Relaxed structures from a DFT study of the aqueous cleavage of the Si-Si bond of Si(OH)3-SiH3 (a cluster model of silicon) by two HF; 3 further explicit waters, its parts already together

They can include metastable forms and fragments. Learned potentials proposed many of the starting structures.

The reactants' complex (2 F, 14 H, 6 O and 2 Si atoms, singlet), relaxed in B3LYP-D4 in a continuum of water:
24
pbc="F F F"
O -0.04 -2.028 -0.445
Si -1.116 -1.125 0.402
O -1.605 0.192 -0.517
O -0.457 -0.464 1.745
Si -2.949 -2.465 0.96
F 2.153 0.159 1.496
F 2.406 -0.867 -0.532
O 1.844 0.994 -2.379
O 1.361 2.696 1.094
O 0.049 2.185 -1.025
H 0.874 -1.682 -0.576
H -2.078 0.014 -1.346
H 0.499 -0.224 1.751
H -3.914 -1.686 1.779
H -2.503 -3.651 1.736
H -3.635 -2.927 -0.275
H 0.758 1.726 -1.627
H 2.323 -0.347 0.482
H 1.501 0.565 -3.179
H 2.103 0.259 -1.773
H 1.706 1.803 1.335
H 0.81 2.973 1.844
H -0.625 1.469 -0.804
H 0.536 2.431 -0.145

The products' complex (2 F, 14 H, 6 O and 2 Si atoms, singlet), relaxed in B3LYP-D4 in a continuum of water:
24
pbc="F F F"
O 0.584 -0.284 -1.847
Si 1.232 -1.293 -0.729
O 1.128 -0.588 0.716
O 0.647 -2.799 -0.845
Si 2.481 2.534 0.328
F -1.975 -3.075 -0.49
F 2.802 -1.473 -1.017
O -1.416 1.564 -1.142
O -2.803 -1.673 1.262
O -1.236 0.494 1.315
H 0.419 -0.618 -2.743
H 0.275 -0.166 1.009
H -0.322 -2.942 -0.721
H 2.745 2.024 1.695
H 3.117 3.868 0.181
H 3.06 1.612 -0.677
H -1.309 1.126 2.046
H -2.743 -2.121 2.122
H -1.059 2.465 -1.188
H 1.022 2.667 0.111
H -0.695 0.991 -1.482
H -2.241 -0.851 1.339
H -2.33 -2.471 0.282
H -1.384 1.008 0.474

An intermediate (2 F, 14 H, 6 O and 2 Si atoms, singlet), relaxed in B3LYP-D4 in a continuum of water:
24
pbc="F F F"
O -0.857 1.592 1.215
Si -0.939 1.118 -0.405
O 0.807 0.585 -0.253
O -1.277 -0.516 -0.728
Si -0.369 2.59 -2.144
F -2.625 1.51 -0.49
F 2.018 -0.902 -1.608
O -0.364 -2.23 0.992
O 1.824 -3.032 -0.046
O 0.038 -0.474 2.819
H -1.67 2.003 1.544
H 1.436 -0.185 -0.992
H 2.01 -2.279 -0.663
H -1.484 3.44 -2.645
H 0.725 3.504 -1.706
H 0.161 1.821 -3.306
H -0.284 0.331 2.341
H -2.207 -0.684 -0.941
H -0.744 -1.616 0.273
H 0.54 -2.579 0.63
H 1.406 1.225 0.157
H 2.57 -3.053 0.574
H -0.178 -1.606 1.789
H -0.537 -0.565 3.595

An intermediate (2 F, 14 H, 6 O and 2 Si atoms, singlet), relaxed in B3LYP-D4 in a continuum of water:
24
pbc="F F F"
O 0.006 0.846 0.51
Si -1.048 0.77 -1.098
O -2.197 1.567 -0.186
O -0.997 -0.909 -0.972
Si 0.617 1.925 -2.282
F -2.038 0.716 -2.506
F -0.233 -2.627 2.603
O 2.464 -0.297 0.522
O 0.713 -2.422 0.427
O -1.087 -0.048 2.719
H 0.922 0.462 0.492
H 0.05 -1.91 -0.114
H 0.196 -2.552 1.641
H 1.894 2.108 -1.54
H 0.931 1.219 -3.555
H 0.112 3.28 -2.643
H -0.855 -1.003 2.762
H -1.454 -1.372 -1.691
H 3.031 -0.096 -0.24
H 3.003 -0.098 1.305
H -3.016 1.751 -0.67
H 1.476 -1.802 0.493
H -2.055 -0.022 2.666
H -0.435 0.511 1.358
